Relaxed surfaces of MoO3 (I-42d)

Miller indices refer to the conventional cell with roughly a = 7.2 Å, c = 10.8 Å. A slab's termination, or an adsorbate's site, needn't be the most stable one. Unless it was free, the lattice is the bulk crystal's, which may come from another functional.

A (101) slab with H added as an adsorbate (1 H, 16 Mo and 48 O atoms, net moment 1 μB), relaxed in r2SCAN+U with the first 21 atoms held:
65
Lattice="7.3351 0 0 -0.3891 12.472 0 0 0 26.5742" pbc="T T F"
O 0.51 1.443 5.818
O 3.853 7.874 5.773
O 1.686 11.24 6.249
O 6.391 3.24 7.349
Mo 0.352 1.751 7.44
Mo 3.762 8.031 7.432
O 1.728 3.276 7.452
O 2.579 9.29 7.643
O 5.272 9.359 7.613
O 0.431 5.478 7.696
O 5.3 6.485 7.708
O 3.94 11.655 7.671
O 6.537 0.433 7.921
O 2.722 6.494 7.867
Mo 2.133 11.432 7.86
O 1.838 0.669 8.111
Mo 6.144 4.961 8.056
Mo 2.386 4.708 8.324
Mo 5.727 10.973 8.302
O 4.089 4.285 8.389
O 0.159 10.794 8.37
O 0.272 2.368 9.713
O 6.358 4.724 9.806
O 3.817 8.399 9.791
O 2.509 10.763 9.78
O 5.211 10.827 9.937
O 1.8 4.619 9.954
Mo 3.509 9.711 10.872
Mo 0.179 3.506 11.021
O 6.225 2.957 12.008
O 1.582 3.011 12.147
O 0.165 5.35 12.064
O 2.312 9.11 12.095
O 4.945 9.415 12.073
O 3.437 11.635 12.066
O 6.032 7.276 13.474
O 0.048 9.583 13.628
O 2.564 1 13.728
O 5.181 1.058 13.68
Mo -0.152 5.966 13.688
O 1.33 7.244 13.746
Mo 3.461 12.169 13.705
O 3.879 3.332 13.798
Mo 5.679 9.329 13.81
Mo 2.154 3.049 13.983
Mo 2.086 8.898 14.071
O 1.495 4.648 14.231
O 6.118 4.587 14.22
O 2.262 10.732 14.239
O 4.922 10.999 14.22
O 0.222 2.318 14.33
O 3.753 8.491 14.283
Mo 5.81 2.657 14.376
H 0.254 12.086 15.434
O -0.075 6.358 15.802
O 5.917 8.939 15.838
O 3.792 0.021 15.91
O 2.322 2.572 15.87
O 1.485 8.763 15.901
O 5.406 2.526 15.994
O 0.478 12.393 16.326
Mo -0.077 7.976 16.534
Mo 2.437 0.884 16.6
O -0.159 7.889 18.209
O 2.651 1.009 18.253

A (101) slab with H added as an adsorbate (1 H, 16 Mo and 48 O atoms, net moment 1 μB), relaxed in r2SCAN+U with the first 21 atoms held:
65
Lattice="7.3351 0 0 -0.3891 12.472 0 0 0 26.5742" pbc="T T F"
O 0.51 1.443 5.818
O 3.853 7.874 5.773
O 1.686 11.24 6.249
O 6.391 3.24 7.349
Mo 0.352 1.751 7.44
Mo 3.762 8.031 7.432
O 1.728 3.276 7.452
O 2.579 9.29 7.643
O 5.272 9.359 7.613
O 0.431 5.478 7.696
O 5.3 6.485 7.708
O 3.94 11.655 7.671
O 6.537 0.433 7.921
O 2.722 6.494 7.867
Mo 2.133 11.432 7.86
O 1.838 0.669 8.111
Mo 6.144 4.961 8.056
Mo 2.386 4.708 8.324
Mo 5.727 10.973 8.302
O 4.089 4.285 8.389
O 0.159 10.794 8.37
O 0.269 2.373 9.681
O 6.342 4.709 9.802
O 3.853 8.433 9.797
O 2.493 10.764 9.801
O 1.802 4.61 9.949
O 5.224 10.821 9.943
Mo 3.506 9.742 10.872
Mo 0.153 3.483 11.019
O 6.22 2.865 11.993
O 0.132 5.285 12.03
O 1.564 2.988 12.131
O 2.359 9.098 12.058
O 5.049 9.342 12.128
O 3.595 11.571 12.084
O 6.001 7.218 13.484
O 2.533 0.964 13.582
O 0.075 9.541 13.641
O 5.191 1.005 13.69
O 3.866 3.279 13.735
Mo -0.161 5.934 13.665
O 1.285 7.139 13.697
Mo 3.344 12.15 13.715
Mo 5.672 9.347 13.82
Mo 2.147 3.022 13.956
Mo 2.066 8.814 14.078
O 6.111 4.496 14.154
O 1.504 4.61 14.221
O 5.048 10.919 14.249
Mo 5.826 2.59 14.331
O 3.754 8.506 14.279
O 2.328 10.78 14.293
O 0.236 2.263 14.357
O 2.405 2.55 15.841
O -0.142 6.204 15.796
O 5.883 8.763 15.75
O 3.877 0.106 15.856
O 1.436 8.648 15.945
O 5.327 2.493 15.959
Mo -0.095 7.83 16.509
Mo 3.135 1.272 16.931
O 1.853 0.51 17.698
H 5.031 2.244 18.08
O -0.208 7.756 18.185
O 4.182 1.869 18.354

A (101) slab (16 Mo and 48 O atoms), relaxed in r2SCAN+U with the first 21 atoms held:
64
Lattice="7.3351 0 0 -0.3891 12.472 0 0 0 26.5742" pbc="T T F"
O 0.51 1.443 5.818
O 3.853 7.874 5.773
O 1.686 11.24 6.249
O 6.391 3.24 7.349
Mo 0.352 1.751 7.44
Mo 3.762 8.031 7.432
O 1.728 3.276 7.452
O 2.579 9.29 7.643
O 5.272 9.359 7.613
O 0.431 5.478 7.696
O 5.3 6.485 7.708
O 3.94 11.655 7.671
O 6.537 0.433 7.921
O 2.722 6.494 7.867
Mo 2.133 11.432 7.86
O 1.838 0.669 8.111
Mo 6.144 4.961 8.056
Mo 2.386 4.708 8.324
Mo 5.727 10.973 8.302
O 4.089 4.285 8.389
O 0.159 10.794 8.37
O 0.279 2.358 9.693
O 6.357 4.725 9.799
O 3.851 8.429 9.781
O 2.477 10.745 9.804
O 5.216 10.816 9.94
O 1.797 4.622 9.951
Mo 3.488 9.721 10.876
Mo 0.191 3.49 11.01
O 6.213 2.959 11.983
O 1.561 3.019 12.131
O 0.158 5.341 12.051
O 2.358 9.026 12.064
O 5.048 9.271 12.094
O 3.587 11.475 12.091
O 2.554 0.968 13.481
O 5.222 1.024 13.518
O 6.026 7.203 13.499
O 0.069 9.505 13.594
O 3.884 3.289 13.71
Mo -0.096 5.964 13.673
O 1.334 7.202 13.739
Mo 3.472 12.285 13.667
Mo 5.676 9.323 13.777
Mo 2.165 3.038 14.009
Mo 2.099 8.911 14.105
O 2.295 10.678 14.144
O 6.163 4.543 14.242
O 5.089 10.905 14.174
O 0.228 2.277 14.29
Mo 5.839 2.671 14.299
O 1.526 4.634 14.25
O 3.769 8.473 14.277
O 3.482 12.385 15.623
O 2.356 2.483 15.774
O -0.05 6.294 15.831
O 5.897 8.794 15.754
O 5.352 2.422 15.884
O 1.494 8.733 15.909
Mo -0.069 7.917 16.521
Mo 2.658 0.827 16.69
O 0.829 12.418 16.757
O -0.196 7.855 18.192
O 3.215 1.044 18.261
